Relaxed structures from a DFT study of the reaction C10H23OSi* + H* → C10H24OSi at a full inhibitor layer of (dimethylamino)dimethyl(octyl)silane (bound by SiMe2(nOct)(NMe2) + H* → SiC10H23* + C2H7N; 0.7 per nm²) on methylated amorphous SiO2 (a model of SiOCH), with 2.8 Si-CH3 and 1.4 OH per nm²

They can include metastable forms and reference structures, such as a clean host or a free molecule. Learned potentials proposed many of the starting structures, and made any amorphous part.

A slab (C14H42O56Si30), relaxed in r2SCAN+rVV10 with the first 34 atoms held:
142
Lattice="12.0481 0 0 -0.1842 12.0409 0 0 0 30" pbc="T T F"
H 6.495 8.504 6
H 1.397 2.37 6.221
H 5.891 4.253 6.189
H 11.44 11.547 6.235
O 0.269 11.591 6.618
O 0.771 2.226 6.933
O 8.161 3.645 7.092
H 10.633 4.226 7.212
Si 6.606 3.958 7.436
Si 6.571 8.685 7.449
Si 0.771 0.764 7.654
O 7.192 10.182 7.744
H 2.94 4.14 7.884
Si 9.444 3.98 8.027
O 5.941 2.668 8.148
O 7.549 7.546 8.092
O 5.076 8.57 8.086
O 2.237 0.405 8.21
O 6.488 5.182 8.481
O 9.145 0.083 8.704
O 11.695 0.874 8.784
O 9.067 5.368 8.81
O 3.884 10.753 8.875
O 9.703 2.679 8.951
Si 7.654 6.183 8.968
Si 7.948 10.878 9.001
Si 3.326 0.06 9.346
Si 10.2 1.178 9.301
Si 4.285 9.267 9.312
O 8.806 9.659 9.647
O 2.968 8.441 9.835
O 6.863 11.426 10.101
O 5.329 9.28 10.562
O 2.308 11.819 10.685
Si 3.021 4.299 9.33
O 3.03 5.894 9.461
O 4.475 1.162 9.662
Si 5.37 2.512 9.671
O 4.386 3.742 9.992
O 1.803 3.608 10.151
O 7.302 6.465 10.515
Si 2.851 7.021 10.574
O 6.539 2.623 10.812
O 10.324 1.087 10.904
Si 9.199 9.48 11.213
O 1.402 6.778 11.266
O 11.728 3.257 11.539
O 10.675 10.035 11.475
O 4.13 7.034 11.586
Si 1.299 3.317 11.665
O 9.017 7.966 11.719
Si 7.091 11.465 11.716
Si 10.471 2.328 11.932
O 9.043 3.151 11.879
Si 7.67 7.092 11.95
Si 4.966 8.402 11.917
Si 7.581 2.407 12.04
Si 2.004 0.299 12.13
O 7.938 0.842 12.063
O 8.169 10.344 12.098
O 1.973 1.933 12.21
O 0.311 11.843 12.324
O 6.405 7.966 12.517
O 1.682 4.576 12.645
Si 1.148 6.122 12.734
Si 11.432 10.616 12.777
O 5.864 11.272 12.75
O 3.978 9.254 12.866
O 7.988 5.96 13.031
O 11.686 6.133 13.333
O 0.279 9.366 13.268
O 2.733 11.621 13.26
O 10.773 1.816 13.421
O 7.073 2.747 13.544
H 9.214 3.894 13.733
O 1.922 7.178 13.712
O 10.405 11.242 13.88
Si 3.352 10.285 13.952
Si 1.132 8.483 14.324
Si 5.964 11.242 14.416
Si 10.339 0.7 14.509
O 9.165 4.282 14.617
Si 8.496 5.775 14.568
H 7.058 9.103 14.677
O 8.786 1.003 14.839
H 8.271 10.374 14.758
O 6.235 0.718 14.949
Si 7.387 1.855 14.912
Si 11.29 6.489 14.912
O 9.701 6.821 14.935
O 2.263 9.496 14.869
O 4.524 10.717 14.951
C 7.259 10.107 15.053
H 3.169 4.313 15.371
O 0.054 7.859 15.358
H 6.245 5.435 15.462
C 7.108 6.042 15.738
H 4.042 6.62 15.679
H 6.803 7.091 15.712
O 11.243 0.862 15.818
H 11.299 4.205 15.81
H 0.84 4.971 15.951
C 11.813 5.137 16.039
H 7.202 10.083 16.145
C 3.497 4.646 16.359
H 2.437 6.509 16.351
C 7.262 2.764 16.499
H 4.506 4.261 16.519
C 3.464 6.161 16.49
H 6.324 3.312 16.57
H 8.087 3.45 16.663
H 7.386 5.806 16.766
H 0.555 10.285 16.905
H 2.854 4.171 17.106
H 11.606 5.408 17.077
H 4.365 8.662 17.115
H 7.261 2.015 17.296
H 1.867 8.29 17.26
H 2.947 10.622 17.323
H 1.594 0.631 17.369
H 9.856 10.569 17.398
Si 11.217 0.707 17.471
H 8.711 11.898 17.603
H 9.979 2.837 17.804
C 3.994 6.663 17.828
H 5.038 6.348 17.935
C 0.877 10.639 17.892
C 9.694 11.524 17.904
C 0.857 0.111 17.996
C 3.892 8.18 17.981
H 11.709 3.051 18.073
C 2.455 8.676 18.097
C 2.318 10.193 18.111
C 10.87 2.371 18.229
H 3.442 6.176 18.643
H 0.226 10.132 18.613
H 4.459 8.505 18.861
H 1.054 0.442 19.023
H 1.997 8.255 19.001
H 9.662 11.33 18.979
H 2.691 10.598 19.06
H 10.716 2.273 19.307

A molecule (C10H24OSi), relaxed in r2SCAN+rVV10:
36
C10H24OSi
O -2.963 2.739 2.174
H -2.688 3.573 2.557
Si -2.133 2.201 0.841
C -0.297 2.321 1.181
H -0.006 3.356 1.381
H 0.302 1.973 0.337
H -0.022 1.725 2.055
C -2.56 3.243 -0.651
H -3.632 3.209 -0.856
H -2.286 4.289 -0.492
H -2.037 2.901 -1.547
C 4.487 -2.856 0.479
C 3.571 -2.085 -0.461
C 2.148 -1.963 0.07
C 1.219 -1.188 -0.855
C -0.203 -1.075 -0.321
C -1.123 -0.281 -1.239
C -2.57 -0.193 -0.755
C -2.751 0.449 0.627
H 5.501 -2.932 0.082
H 4.116 -3.87 0.642
H 4.548 -2.367 1.454
H 3.978 -1.083 -0.634
H 3.548 -2.576 -1.44
H 1.738 -2.966 0.239
H 2.169 -1.475 1.052
H 1.625 -0.181 -1.015
H 1.202 -1.668 -1.841
H -0.172 -0.609 0.669
H -0.619 -2.079 -0.173
H -0.713 0.728 -1.37
H -1.111 -0.737 -2.235
H -2.997 -1.202 -0.745
H -3.151 0.373 -1.49
H -3.819 0.485 0.87
H -2.302 -0.178 1.406
